Relaxed structures from a DFT study of an adlayer of SiH3 on Ru(10-11)

They can include metastable forms and reference structures, such as a clean host or a free molecule. Learned potentials proposed many of the starting structures, and made any amorphous part.

A slab (H12Ru56Si4), relaxed in rev-vdW-DF2 with the first 28 atoms held:
72
Lattice="9.7555 0 0 -4.8777 9.4871 0 0 0 22.5" pbc="T T F"
Ru 3.493 0 6
Ru 8.371 1.355 6
Ru 3.493 2.711 6
Ru -1.385 4.066 6
Ru 3.493 5.421 6
Ru -1.385 6.777 6
Ru 3.493 8.132 6
Ru 0.866 0 6.343
Ru 5.743 1.355 6.343
Ru 0.866 2.711 6.343
Ru 5.744 4.066 6.343
Ru 0.866 5.421 6.343
Ru 5.744 6.777 6.343
Ru 0.866 8.132 6.343
Ru 7.241 0 8.058
Ru 2.363 1.355 8.058
Ru 7.241 2.711 8.058
Ru 2.363 4.066 8.058
Ru -2.515 5.421 8.058
Ru 2.363 6.777 8.058
Ru -2.515 8.132 8.058
Ru 4.614 0 8.401
Ru -0.264 1.355 8.401
Ru 4.614 2.711 8.401
Ru -0.264 4.066 8.401
Ru 4.614 5.421 8.401
Ru -0.264 6.777 8.401
Ru 4.614 8.132 8.401
Ru 6.085 1.348 10.141
Ru 6.095 4.069 10.13
Ru 1.207 5.416 10.136
Ru 1.208 8.15 10.136
Ru 1.205 2.727 10.152
Ru 6.095 6.776 10.153
Ru -3.666 9.484 10.151
Ru 3.468 1.367 10.502
Ru 8.355 2.719 10.51
Ru 3.487 4.078 10.47
Ru -1.398 5.426 10.484
Ru 3.489 6.8 10.529
Ru -1.404 8.141 10.479
Ru 3.499 9.482 10.495
Ru 5 0.002 12.141
Ru 0.139 1.363 12.143
Ru 5.012 2.714 12.127
Ru 0.137 6.784 12.115
Ru 0.12 4.082 12.15
Ru 4.991 5.408 12.152
Ru 4.998 8.158 12.225
Ru 2.451 -0.001 12.482
Ru 7.283 1.326 12.479
Ru 2.421 2.772 12.486
Ru 7.315 4.092 12.488
Ru 2.395 5.392 12.485
Ru -2.418 6.785 12.487
Ru 2.375 8.19 12.484
H 4.844 8.3 13.911
Si 5.528 6.646 14.046
Si 1.357 1.41 14.143
Si 6.208 2.709 14.137
Si 1.29 6.766 14.14
H 2.458 0.078 14.228
H 7.291 1.363 14.224
H 2.464 2.73 14.23
H 7.368 4.005 14.229
H 2.429 5.472 14.231
H -2.502 6.909 14.214
H 2.312 8.138 14.237
H 5.276 6.575 15.52
H 1.005 1.394 15.596
H 5.865 2.72 15.592
H 0.916 6.745 15.587

A slab (H15Ru56Si5), relaxed in rev-vdW-DF2 with the first 28 atoms held:
76
Lattice="9.7555 0 0 -4.8777 9.4871 0 0 0 22.5" pbc="T T F"
Ru 3.493 0 6
Ru 8.371 1.355 6
Ru 3.493 2.711 6
Ru -1.385 4.066 6
Ru 3.493 5.421 6
Ru -1.385 6.777 6
Ru 3.493 8.132 6
Ru 0.866 0 6.343
Ru 5.743 1.355 6.343
Ru 0.866 2.711 6.343
Ru 5.744 4.066 6.343
Ru 0.866 5.421 6.343
Ru 5.744 6.777 6.343
Ru 0.866 8.132 6.343
Ru 7.241 0 8.058
Ru 2.363 1.355 8.058
Ru 7.241 2.711 8.058
Ru 2.363 4.066 8.058
Ru -2.515 5.421 8.058
Ru 2.363 6.777 8.058
Ru -2.515 8.132 8.058
Ru 4.614 0 8.401
Ru -0.264 1.355 8.401
Ru 4.614 2.711 8.401
Ru -0.264 4.066 8.401
Ru 4.614 5.421 8.401
Ru -0.264 6.777 8.401
Ru 4.614 8.132 8.401
Ru 6.096 1.354 10.128
Ru 1.201 2.719 10.149
Ru 6.103 4.071 10.124
Ru 1.214 5.425 10.119
Ru 6.079 6.776 10.137
Ru -3.675 9.485 10.136
Ru 1.209 8.142 10.155
Ru 8.367 0.013 10.498
Ru 3.477 1.341 10.492
Ru -1.386 2.712 10.521
Ru 3.473 4.054 10.453
Ru -1.392 5.441 10.498
Ru 3.481 6.792 10.51
Ru -1.403 8.135 10.51
Ru 5.005 2.713 12.113
Ru 4.975 5.396 12.126
Ru 5.026 0.028 12.192
Ru 0.117 1.349 12.213
Ru 0.11 4.085 12.157
Ru 0.147 6.788 12.197
Ru 5.008 8.162 12.201
Ru 2.383 0.054 12.467
Ru 7.277 1.341 12.473
Ru 2.451 2.719 12.468
Ru 7.29 4.087 12.47
Ru 2.43 5.386 12.47
Ru 2.414 8.168 12.489
Ru -2.475 6.734 12.576
H 5.132 0.185 13.825
Si -1.06 8.215 13.829
H -0.014 1.221 13.909
H 4.835 8.338 13.878
Si 0.653 2.844 14.049
Si 5.362 6.638 14.021
H 2.284 0.076 14.122
Si 6.163 2.747 14.134
H 7.205 1.389 14.229
H 2.367 2.582 14.203
H 7.315 4.016 14.226
H 2.638 5.366 14.177
H -2.537 6.556 14.245
Si 1.432 6.674 14.162
H 2.322 8.144 14.244
H -0.892 8.194 15.316
H 0.394 2.936 15.521
H 5.135 6.604 15.501
H 5.784 2.753 15.582
H 1.154 6.58 15.628

A slab (H15Ru56Si5), relaxed in rev-vdW-DF2 with the first 28 atoms held:
76
Lattice="9.7555 0 0 -4.8777 9.4871 0 0 0 22.5" pbc="T T F"
Ru 3.493 0 6
Ru 8.371 1.355 6
Ru 3.493 2.711 6
Ru -1.385 4.066 6
Ru 3.493 5.421 6
Ru -1.385 6.777 6
Ru 3.493 8.132 6
Ru 0.866 0 6.343
Ru 5.743 1.355 6.343
Ru 0.866 2.711 6.343
Ru 5.744 4.066 6.343
Ru 0.866 5.421 6.343
Ru 5.744 6.777 6.343
Ru 0.866 8.132 6.343
Ru 7.241 0 8.058
Ru 2.363 1.355 8.058
Ru 7.241 2.711 8.058
Ru 2.363 4.066 8.058
Ru -2.515 5.421 8.058
Ru 2.363 6.777 8.058
Ru -2.515 8.132 8.058
Ru 4.614 0 8.401
Ru -0.264 1.355 8.401
Ru 4.614 2.711 8.401
Ru -0.264 4.066 8.401
Ru 4.614 5.421 8.401
Ru -0.264 6.777 8.401
Ru 4.614 8.132 8.401
Ru 6.079 1.363 10.139
Ru 1.219 2.717 10.137
Ru 6.104 4.076 10.082
Ru 6.081 6.77 10.13
Ru 1.204 8.147 10.146
Ru -3.666 9.474 10.144
Ru 1.207 5.42 10.163
Ru 8.36 0.016 10.47
Ru 3.479 1.332 10.512
Ru -1.39 2.74 10.509
Ru 3.472 4.069 10.451
Ru -1.391 5.417 10.525
Ru 3.473 6.796 10.503
Ru -1.387 8.129 10.518
Ru 0.134 1.357 12.123
Ru 4.988 2.726 12.113
Ru 5.001 5.402 12.119
Ru 4.992 0.004 12.223
Ru 0.148 4.042 12.218
Ru 0.156 6.775 12.213
Ru 4.984 8.155 12.188
Ru 7.319 1.364 12.459
Ru 2.441 2.736 12.473
Ru 7.22 4.03 12.479
Ru 2.449 5.395 12.493
Ru 2.417 8.186 12.463
Ru -2.48 9.475 12.47
Ru -2.477 6.819 12.581
Si -1.069 5.346 13.837
H 0.257 3.887 13.852
H 4.751 8.299 13.87
H -0.021 9.405 13.922
Si 5.524 1.571 14.039
Si 5.394 6.648 14.021
Si 1.308 1.414 14.14
H 7.094 3.954 14.131
H 2.333 0.067 14.234
H 7.228 1.295 14.202
H 2.449 2.692 14.226
H 2.463 5.401 14.235
Si 1.47 6.824 14.168
H -2.551 7.185 14.213
H 2.429 8.275 14.189
H -0.931 5.359 15.326
H 5.253 1.671 15.507
H 5.17 6.597 15.501
H 0.914 1.442 15.583
H 1.193 6.864 15.636

A slab (H15Ru56Si5), relaxed in rev-vdW-DF2 with the first 28 atoms held:
76
Lattice="9.7555 0 0 -4.8777 9.4871 0 0 0 22.5" pbc="T T F"
Ru 3.493 0 6
Ru 8.371 1.355 6
Ru 3.493 2.711 6
Ru -1.385 4.066 6
Ru 3.493 5.421 6
Ru -1.385 6.777 6
Ru 3.493 8.132 6
Ru 0.866 0 6.343
Ru 5.743 1.355 6.343
Ru 0.866 2.711 6.343
Ru 5.744 4.066 6.343
Ru 0.866 5.421 6.343
Ru 5.744 6.777 6.343
Ru 0.866 8.132 6.343
Ru 7.241 0 8.058
Ru 2.363 1.355 8.058
Ru 7.241 2.711 8.058
Ru 2.363 4.066 8.058
Ru -2.515 5.421 8.058
Ru 2.363 6.777 8.058
Ru -2.515 8.132 8.058
Ru 4.614 0 8.401
Ru -0.264 1.355 8.401
Ru 4.614 2.711 8.401
Ru -0.264 4.066 8.401
Ru 4.614 5.421 8.401
Ru -0.264 6.777 8.401
Ru 4.614 8.132 8.401
Ru 1.21 0.004 10.132
Ru 6.085 1.37 10.139
Ru 1.202 2.713 10.138
Ru 6.099 4.07 10.14
Ru 1.21 5.423 10.139
Ru 6.093 6.782 10.114
Ru 1.204 8.134 10.138
Ru 8.341 0.01 10.491
Ru 3.481 1.37 10.481
Ru 8.356 2.715 10.521
Ru 3.472 4.051 10.49
Ru -1.391 5.42 10.527
Ru 3.473 6.774 10.46
Ru -1.408 8.117 10.499
Ru 5.003 5.427 12.124
Ru 4.989 8.133 12.102
Ru 0.118 9.486 12.111
Ru 0.131 1.336 12.182
Ru 4.999 2.701 12.206
Ru 0.14 4.072 12.238
Ru 0.128 6.79 12.191
Ru 2.427 0.019 12.467
Ru 7.24 1.354 12.544
Ru 2.433 2.692 12.472
Ru 7.293 4.061 12.502
Ru 2.468 5.435 12.476
Ru 2.432 8.104 12.465
Ru -2.532 6.772 12.554
H 8.744 1.129 13.481
H -1.028 6.929 13.495
H 4.78 2.569 13.888
Si 5.441 4.215 14.041
Si 0.625 2.632 14.053
Si 0.681 5.505 14.056
Si -3.67 8.273 14.131
Si 1.228 9.338 14.134
H 6.954 1.369 14.248
H 2.341 2.713 14.223
H 7.158 3.976 14.238
H 2.419 5.406 14.217
H 2.516 8.198 14.214
H -2.398 9.438 14.216
H -2.814 6.755 14.258
H 0.324 2.506 15.514
H 5.152 4.294 15.508
H 0.405 5.609 15.524
H -4.038 8.337 15.58
H 0.862 9.278 15.584

A slab (H15Ru56Si5), relaxed in rev-vdW-DF2 with the first 28 atoms held:
76
Lattice="9.7555 0 0 -4.8777 9.4871 0 0 0 22.5" pbc="T T F"
Ru 3.493 0 6
Ru 8.371 1.355 6
Ru 3.493 2.711 6
Ru -1.385 4.066 6
Ru 3.493 5.421 6
Ru -1.385 6.777 6
Ru 3.493 8.132 6
Ru 0.866 0 6.343
Ru 5.743 1.355 6.343
Ru 0.866 2.711 6.343
Ru 5.744 4.066 6.343
Ru 0.866 5.421 6.343
Ru 5.744 6.777 6.343
Ru 0.866 8.132 6.343
Ru 7.241 0 8.058
Ru 2.363 1.355 8.058
Ru 7.241 2.711 8.058
Ru 2.363 4.066 8.058
Ru -2.515 5.421 8.058
Ru 2.363 6.777 8.058
Ru -2.515 8.132 8.058
Ru 4.614 0 8.401
Ru -0.264 1.355 8.401
Ru 4.614 2.711 8.401
Ru -0.264 4.066 8.401
Ru 4.614 5.421 8.401
Ru -0.264 6.777 8.401
Ru 4.614 8.132 8.401
Ru 6.081 1.357 10.139
Ru 1.219 2.72 10.136
Ru 6.092 4.066 10.103
Ru 6.083 6.775 10.139
Ru 1.214 8.138 10.123
Ru -3.665 9.48 10.147
Ru 1.208 5.424 10.155
Ru 8.362 0.019 10.476
Ru 3.484 1.372 10.516
Ru -1.391 2.742 10.497
Ru 3.483 4.07 10.471
Ru -1.398 5.43 10.513
Ru 3.484 6.805 10.511
Ru -1.398 8.127 10.494
Ru 0.133 1.366 12.125
Ru 5.001 5.411 12.134
Ru 4.987 0.005 12.152
Ru 4.995 2.737 12.193
Ru 0.147 4.056 12.203
Ru 0.148 6.782 12.2
Ru 4.981 8.169 12.2
Ru 2.42 0.004 12.473
Ru 7.317 1.373 12.462
Ru 2.415 2.755 12.473
Ru 7.245 4.042 12.461
Ru 2.433 5.415 12.488
Ru 2.407 8.198 12.465
Ru -2.471 6.835 12.581
H 0.251 3.909 13.839
Si -1.069 5.354 13.835
H 4.902 2.992 13.863
H 4.765 8.33 13.879
Si 5.501 1.289 14.034
Si 5.398 6.667 14.027
Si 1.314 1.389 14.14
H 7.184 4 14.121
H 2.418 0.09 14.232
H 7.219 1.49 14.202
H 2.37 2.729 14.229
H 2.419 5.432 14.234
Si 1.439 6.863 14.163
H -2.546 7.195 14.214
H 2.464 8.275 14.189
H -0.912 5.38 15.322
H 5.22 1.238 15.503
H 5.184 6.622 15.509
H 0.924 1.384 15.584
H 1.166 6.909 15.632

A slab (H15Ru56Si5), relaxed in rev-vdW-DF2 with the first 28 atoms held:
76
Lattice="9.7555 0 0 -4.8777 9.4871 0 0 0 22.5" pbc="T T F"
Ru 3.493 0 6
Ru 8.371 1.355 6
Ru 3.493 2.711 6
Ru -1.385 4.066 6
Ru 3.493 5.421 6
Ru -1.385 6.777 6
Ru 3.493 8.132 6
Ru 0.866 0 6.343
Ru 5.743 1.355 6.343
Ru 0.866 2.711 6.343
Ru 5.744 4.066 6.343
Ru 0.866 5.421 6.343
Ru 5.744 6.777 6.343
Ru 0.866 8.132 6.343
Ru 7.241 0 8.058
Ru 2.363 1.355 8.058
Ru 7.241 2.711 8.058
Ru 2.363 4.066 8.058
Ru -2.515 5.421 8.058
Ru 2.363 6.777 8.058
Ru -2.515 8.132 8.058
Ru 4.614 0 8.401
Ru -0.264 1.355 8.401
Ru 4.614 2.711 8.401
Ru -0.264 4.066 8.401
Ru 4.614 5.421 8.401
Ru -0.264 6.777 8.401
Ru 4.614 8.132 8.401
Ru 1.21 0.009 10.121
Ru 6.102 1.365 10.138
Ru 1.184 2.715 10.111
Ru 6.11 4.067 10.133
Ru 1.207 5.407 10.119
Ru 6.093 6.78 10.131
Ru 1.219 8.141 10.158
Ru 3.505 1.371 10.532
Ru 8.347 2.729 10.493
Ru 3.497 4.037 10.49
Ru -1.392 5.457 10.489
Ru 3.482 6.788 10.503
Ru -1.394 8.145 10.507
Ru 3.478 9.479 10.465
Ru 0.131 1.365 12.129
Ru 0.135 4.072 12.136
Ru 4.985 5.41 12.116
Ru 5.039 0.028 12.193
Ru 0.153 6.782 12.198
Ru 5.011 8.176 12.187
Ru 5.018 2.723 12.257
Ru 2.356 0.075 12.466
Ru 7.346 1.336 12.49
Ru 2.324 2.723 12.492
Ru 7.345 4.106 12.486
Ru 2.409 5.381 12.468
Ru 2.427 8.167 12.485
Ru -2.475 6.747 12.567
H 5.2 0.135 13.821
Si -1.065 8.229 13.816
H 4.873 8.434 13.845
Si 5.33 6.668 14.008
H 2.041 0.141 14.075
H 1.873 2.75 14.114
H 7.452 1.224 14.192
Si 6.463 2.725 14.185
H 7.485 4.18 14.195
H 2.605 5.405 14.176
H -2.604 6.643 14.248
Si 1.429 6.686 14.169
H 2.342 8.134 14.241
Si 3.738 2.733 14.384
H 3.829 1.55 15.305
H 3.834 3.906 15.319
H -0.925 8.229 15.306
H 5.079 6.667 15.484
H 1.145 6.61 15.634
H 6.325 2.715 15.675

A slab (H15Ru56Si5), relaxed in rev-vdW-DF2 with the first 28 atoms held:
76
Lattice="9.7555 0 0 -4.8777 9.4871 0 0 0 22.5" pbc="T T F"
Ru 3.493 0 6
Ru 8.371 1.355 6
Ru 3.493 2.711 6
Ru -1.385 4.066 6
Ru 3.493 5.421 6
Ru -1.385 6.777 6
Ru 3.493 8.132 6
Ru 0.866 0 6.343
Ru 5.743 1.355 6.343
Ru 0.866 2.711 6.343
Ru 5.744 4.066 6.343
Ru 0.866 5.421 6.343
Ru 5.744 6.777 6.343
Ru 0.866 8.132 6.343
Ru 7.241 0 8.058
Ru 2.363 1.355 8.058
Ru 7.241 2.711 8.058
Ru 2.363 4.066 8.058
Ru -2.515 5.421 8.058
Ru 2.363 6.777 8.058
Ru -2.515 8.132 8.058
Ru 4.614 0 8.401
Ru -0.264 1.355 8.401
Ru 4.614 2.711 8.401
Ru -0.264 4.066 8.401
Ru 4.614 5.421 8.401
Ru -0.264 6.777 8.401
Ru 4.614 8.132 8.401
Ru 1.212 0.002 10.14
Ru 1.211 2.712 10.124
Ru 1.218 5.429 10.139
Ru 6.089 6.789 10.116
Ru 1.213 8.126 10.14
Ru 6.088 1.367 10.152
Ru 6.085 4.075 10.152
Ru 3.49 1.36 10.494
Ru 8.353 2.711 10.467
Ru 3.491 4.045 10.521
Ru -1.399 5.436 10.506
Ru 3.482 6.78 10.483
Ru -1.391 8.113 10.51
Ru 3.485 9.47 10.514
Ru 0.112 1.359 12.145
Ru 0.128 4.069 12.127
Ru 4.994 5.432 12.148
Ru 0.138 9.481 12.139
Ru 4.987 2.692 12.225
Ru 0.109 6.766 12.192
Ru 4.996 8.11 12.207
Ru 7.313 1.373 12.47
Ru 2.389 2.672 12.466
Ru 7.323 4.054 12.472
Ru 2.406 5.437 12.482
Ru -2.503 6.766 12.479
Ru 2.391 8.084 12.483
Ru -2.436 9.486 12.469
H 4.856 2.554 13.916
H 4.909 7.843 13.871
Si 0.616 0.088 14.034
Si 5.517 4.215 14.048
Si 6.218 0.018 14.146
Si 1.306 4.04 14.142
H 7.356 1.322 14.209
H 2.41 2.712 14.206
H 7.225 3.927 14.208
H 2.356 5.401 14.235
H -2.62 6.771 14.21
H 2.329 8.108 14.236
H -2.538 9.441 14.209
Si -0.901 6.769 14.36
H -0.81 5.594 15.292
H -0.797 7.947 15.287
H 0.337 0.131 15.504
H 5.257 4.293 15.52
H 5.886 0.089 15.6
H 0.985 3.983 15.599

A slab (H15Ru56Si5), relaxed in rev-vdW-DF2 with the first 28 atoms held:
76
Lattice="9.7555 0 0 -4.8777 9.4871 0 0 0 22.5" pbc="T T F"
Ru 3.493 0 6
Ru 8.371 1.355 6
Ru 3.493 2.711 6
Ru -1.385 4.066 6
Ru 3.493 5.421 6
Ru -1.385 6.777 6
Ru 3.493 8.132 6
Ru 0.866 0 6.343
Ru 5.743 1.355 6.343
Ru 0.866 2.711 6.343
Ru 5.744 4.066 6.343
Ru 0.866 5.421 6.343
Ru 5.744 6.777 6.343
Ru 0.866 8.132 6.343
Ru 7.241 0 8.058
Ru 2.363 1.355 8.058
Ru 7.241 2.711 8.058
Ru 2.363 4.066 8.058
Ru -2.515 5.421 8.058
Ru 2.363 6.777 8.058
Ru -2.515 8.132 8.058
Ru 4.614 0 8.401
Ru -0.264 1.355 8.401
Ru 4.614 2.711 8.401
Ru -0.264 4.066 8.401
Ru 4.614 5.421 8.401
Ru -0.264 6.777 8.401
Ru 4.614 8.132 8.401
Ru 6.084 1.349 10.131
Ru 6.099 4.07 10.124
Ru 1.21 5.421 10.146
Ru 6.096 6.772 10.147
Ru 1.206 8.147 10.134
Ru -3.668 9.484 10.147
Ru 1.21 2.726 10.158
Ru 8.386 0.006 10.493
Ru 3.464 1.355 10.488
Ru -1.385 2.726 10.533
Ru 3.475 4.079 10.46
Ru -1.388 5.407 10.511
Ru 3.487 6.803 10.518
Ru -1.395 8.127 10.478
Ru 5.001 0.008 12.135
Ru 4.993 2.706 12.098
Ru 4.983 5.413 12.142
Ru 0.139 6.786 12.145
Ru 0.146 1.361 12.168
Ru 0.098 4.082 12.235
Ru 4.998 8.155 12.216
Ru 7.281 1.327 12.465
Ru 2.433 2.758 12.478
Ru 7.248 4.088 12.5
Ru 2.411 5.409 12.475
Ru -2.429 6.785 12.47
Ru 2.387 8.201 12.466
Ru -2.417 9.472 12.469
H 4.869 8.29 13.909
Si 5.521 6.636 14.045
Si 6.099 2.599 14.126
H 2.57 0.029 14.198
Si 1.427 1.346 14.154
H 7.321 1.391 14.209
H 2.506 2.689 14.218
H 6.977 4.068 14.213
H 2.488 5.534 14.217
Si 1.361 6.835 14.152
H -2.529 6.891 14.209
H 2.399 8.21 14.204
Si -0.311 4.097 14.677
H -0.926 2.871 15.295
H -1.045 5.251 15.299
H 1.021 4.155 15.395
H 5.251 6.544 15.514
H 1.124 1.285 15.613
H 5.735 2.576 15.576
H 1.041 6.864 15.608

A slab (H18Ru56Si6), relaxed in rev-vdW-DF2 with the first 28 atoms held:
80
Lattice="9.7555 0 0 -4.8777 9.4871 0 0 0 22.5" pbc="T T F"
Ru 3.493 0 6
Ru 8.371 1.355 6
Ru 3.493 2.711 6
Ru -1.385 4.066 6
Ru 3.493 5.421 6
Ru -1.385 6.777 6
Ru 3.493 8.132 6
Ru 0.866 0 6.343
Ru 5.743 1.355 6.343
Ru 0.866 2.711 6.343
Ru 5.744 4.066 6.343
Ru 0.866 5.421 6.343
Ru 5.744 6.777 6.343
Ru 0.866 8.132 6.343
Ru 7.241 0 8.058
Ru 2.363 1.355 8.058
Ru 7.241 2.711 8.058
Ru 2.363 4.066 8.058
Ru -2.515 5.421 8.058
Ru 2.363 6.777 8.058
Ru -2.515 8.132 8.058
Ru 4.614 0 8.401
Ru -0.264 1.355 8.401
Ru 4.614 2.711 8.401
Ru -0.264 4.066 8.401
Ru 4.614 5.421 8.401
Ru -0.264 6.777 8.401
Ru 4.614 8.132 8.401
Ru 1.21 0.011 10.123
Ru 6.095 1.363 10.127
Ru 1.191 2.716 10.123
Ru 6.111 4.065 10.131
Ru 1.216 5.412 10.123
Ru 6.088 6.777 10.126
Ru 1.213 8.138 10.154
Ru 3.505 1.366 10.528
Ru -1.391 2.733 10.501
Ru 3.491 4.037 10.48
Ru -1.378 5.443 10.508
Ru 3.483 6.793 10.499
Ru -1.395 8.136 10.511
Ru 3.484 9.483 10.464
Ru 0.122 1.367 12.146
Ru 4.98 5.415 12.112
Ru 5.033 0.023 12.191
Ru 5.011 2.714 12.243
Ru 0.122 4.065 12.207
Ru 0.155 6.778 12.214
Ru 5.008 8.178 12.184
Ru 2.358 0.068 12.463
Ru 7.324 1.332 12.462
Ru 2.347 2.701 12.47
Ru 7.287 4.107 12.468
Ru 2.423 5.389 12.463
Ru 2.429 8.175 12.474
Ru -2.482 6.746 12.551
H 5.176 0.118 13.824
Si -1.071 8.215 13.821
H 4.892 8.45 13.841
Si 5.325 6.676 14.005
H 2.091 0.105 14.085
H 2.033 2.554 14.118
H 7.066 4.3 14.15
H 7.426 1.151 14.151
Si 6.446 2.669 14.177
H 2.63 5.438 14.172
H -2.615 6.653 14.237
Si 1.475 6.735 14.173
H 2.389 8.193 14.216
Si 3.777 2.724 14.384
Si -0.043 3.851 14.652
H -0.535 2.506 15.127
H 3.879 1.544 15.308
H 3.851 3.909 15.303
H -0.951 4.85 15.327
H -0.935 8.207 15.31
H 1.226 4.044 15.443
H 5.074 6.665 15.48
H 1.219 6.704 15.642
H 6.334 2.649 15.668

A slab (H18Ru56Si6), relaxed in rev-vdW-DF2 with the first 28 atoms held:
80
Lattice="9.7555 0 0 -4.8777 9.4871 0 0 0 22.5" pbc="T T F"
Ru 3.493 0 6
Ru 8.371 1.355 6
Ru 3.493 2.711 6
Ru -1.385 4.066 6
Ru 3.493 5.421 6
Ru -1.385 6.777 6
Ru 3.493 8.132 6
Ru 0.866 0 6.343
Ru 5.743 1.355 6.343
Ru 0.866 2.711 6.343
Ru 5.744 4.066 6.343
Ru 0.866 5.421 6.343
Ru 5.744 6.777 6.343
Ru 0.866 8.132 6.343
Ru 7.241 0 8.058
Ru 2.363 1.355 8.058
Ru 7.241 2.711 8.058
Ru 2.363 4.066 8.058
Ru -2.515 5.421 8.058
Ru 2.363 6.777 8.058
Ru -2.515 8.132 8.058
Ru 4.614 0 8.401
Ru -0.264 1.355 8.401
Ru 4.614 2.711 8.401
Ru -0.264 4.066 8.401
Ru 4.614 5.421 8.401
Ru -0.264 6.777 8.401
Ru 4.614 8.132 8.401
Ru 6.088 1.352 10.137
Ru 1.211 2.724 10.146
Ru 6.099 4.068 10.122
Ru 1.208 5.421 10.143
Ru 6.097 6.776 10.14
Ru 1.208 8.145 10.141
Ru -3.666 9.483 10.142
Ru 8.375 0.005 10.48
Ru 3.482 1.346 10.509
Ru -1.387 2.736 10.52
Ru 3.485 4.067 10.458
Ru -1.377 5.422 10.512
Ru 3.487 6.798 10.506
Ru -1.378 8.143 10.504
Ru 0.122 1.366 12.142
Ru 4.998 2.711 12.125
Ru 4.984 5.417 12.131
Ru 4.977 0.005 12.225
Ru 0.099 4.077 12.232
Ru 0.147 6.784 12.182
Ru 4.99 8.149 12.203
Ru 7.29 1.339 12.458
Ru 2.426 2.751 12.462
Ru 7.259 4.104 12.48
Ru 2.423 5.395 12.458
Ru -2.439 6.785 12.454
Ru 2.402 8.187 12.456
Ru -2.483 9.475 12.472
H 4.846 8.284 13.894
Si 5.507 6.64 14.041
Si 1.327 1.43 14.141
Si 6.173 2.675 14.136
H 7.373 1.44 14.197
H 2.53 2.66 14.2
H 7.047 4.163 14.181
H 2.602 5.454 14.178
Si 1.467 6.772 14.165
H -2.565 6.887 14.202
H 2.486 8.165 14.184
H -2.705 9.411 14.168
Si -0.305 4.169 14.677
Si -0.295 9.412 14.676
H 3.905 1.109 15.312
H -0.957 2.971 15.314
H -0.999 5.356 15.282
H -0.973 8.212 15.274
H 1.032 4.184 15.39
H 1.035 9.42 15.399
H 5.217 6.547 15.506
H 1.03 1.375 15.601
H 5.876 2.72 15.596
H 1.23 6.768 15.633

A slab (H18Ru56Si6), relaxed in rev-vdW-DF2 with the first 28 atoms held:
80
Lattice="9.7555 0 0 -4.8777 9.4871 0 0 0 22.5" pbc="T T F"
Ru 3.493 0 6
Ru 8.371 1.355 6
Ru 3.493 2.711 6
Ru -1.385 4.066 6
Ru 3.493 5.421 6
Ru -1.385 6.777 6
Ru 3.493 8.132 6
Ru 0.866 0 6.343
Ru 5.743 1.355 6.343
Ru 0.866 2.711 6.343
Ru 5.744 4.066 6.343
Ru 0.866 5.421 6.343
Ru 5.744 6.777 6.343
Ru 0.866 8.132 6.343
Ru 7.241 0 8.058
Ru 2.363 1.355 8.058
Ru 7.241 2.711 8.058
Ru 2.363 4.066 8.058
Ru -2.515 5.421 8.058
Ru 2.363 6.777 8.058
Ru -2.515 8.132 8.058
Ru 4.614 0 8.401
Ru -0.264 1.355 8.401
Ru 4.614 2.711 8.401
Ru -0.264 4.066 8.401
Ru 4.614 5.421 8.401
Ru -0.264 6.777 8.401
Ru 4.614 8.132 8.401
Ru 6.068 1.358 10.113
Ru 1.218 2.715 10.136
Ru 6.096 4.051 10.098
Ru 6.084 6.774 10.127
Ru 1.215 8.154 10.125
Ru 1.212 5.425 10.154
Ru -3.656 9.486 10.155
Ru 3.478 4.082 10.448
Ru 8.379 0.039 10.502
Ru 3.476 1.349 10.498
Ru -1.371 2.717 10.529
Ru -1.392 5.429 10.511
Ru 3.479 6.802 10.498
Ru -1.384 8.127 10.505
Ru 5.002 2.709 12.134
Ru 5.002 5.399 12.106
Ru 4.997 0.018 12.204
Ru 0.154 4.063 12.196
Ru 0.155 6.792 12.213
Ru 4.987 8.153 12.178
Ru 0.139 1.373 12.251
Ru 7.22 1.383 12.468
Ru 2.466 2.766 12.469
Ru 7.206 4.026 12.473
Ru 2.45 5.411 12.478
Ru 2.404 8.196 12.452
Ru -2.463 9.472 12.476
Ru -2.479 6.821 12.552
H 0.33 3.994 13.826
Si -1.068 5.356 13.818
H 4.769 8.247 13.87
H 6.664 3.938 14.017
Si 5.381 6.624 14.018
H 6.899 1.54 14.114
Si 1.58 1.44 14.184
H 2.552 2.948 14.159
H 2.496 5.418 14.212
Si 1.477 6.822 14.17
H -2.597 7.09 14.213
H 2.49 8.21 14.175
H -2.682 9.299 14.159
Si 8.645 1.45 14.386
Si 4.813 0.235 14.651
H 4.267 1.552 15.14
H 8.711 0.274 15.321
H -1.019 2.638 15.297
H -0.953 5.361 15.309
H -0.928 8.679 15.316
H 6.088 0.091 15.445
H 5.158 6.551 15.496
H 1.225 6.829 15.641
H 1.447 1.46 15.673
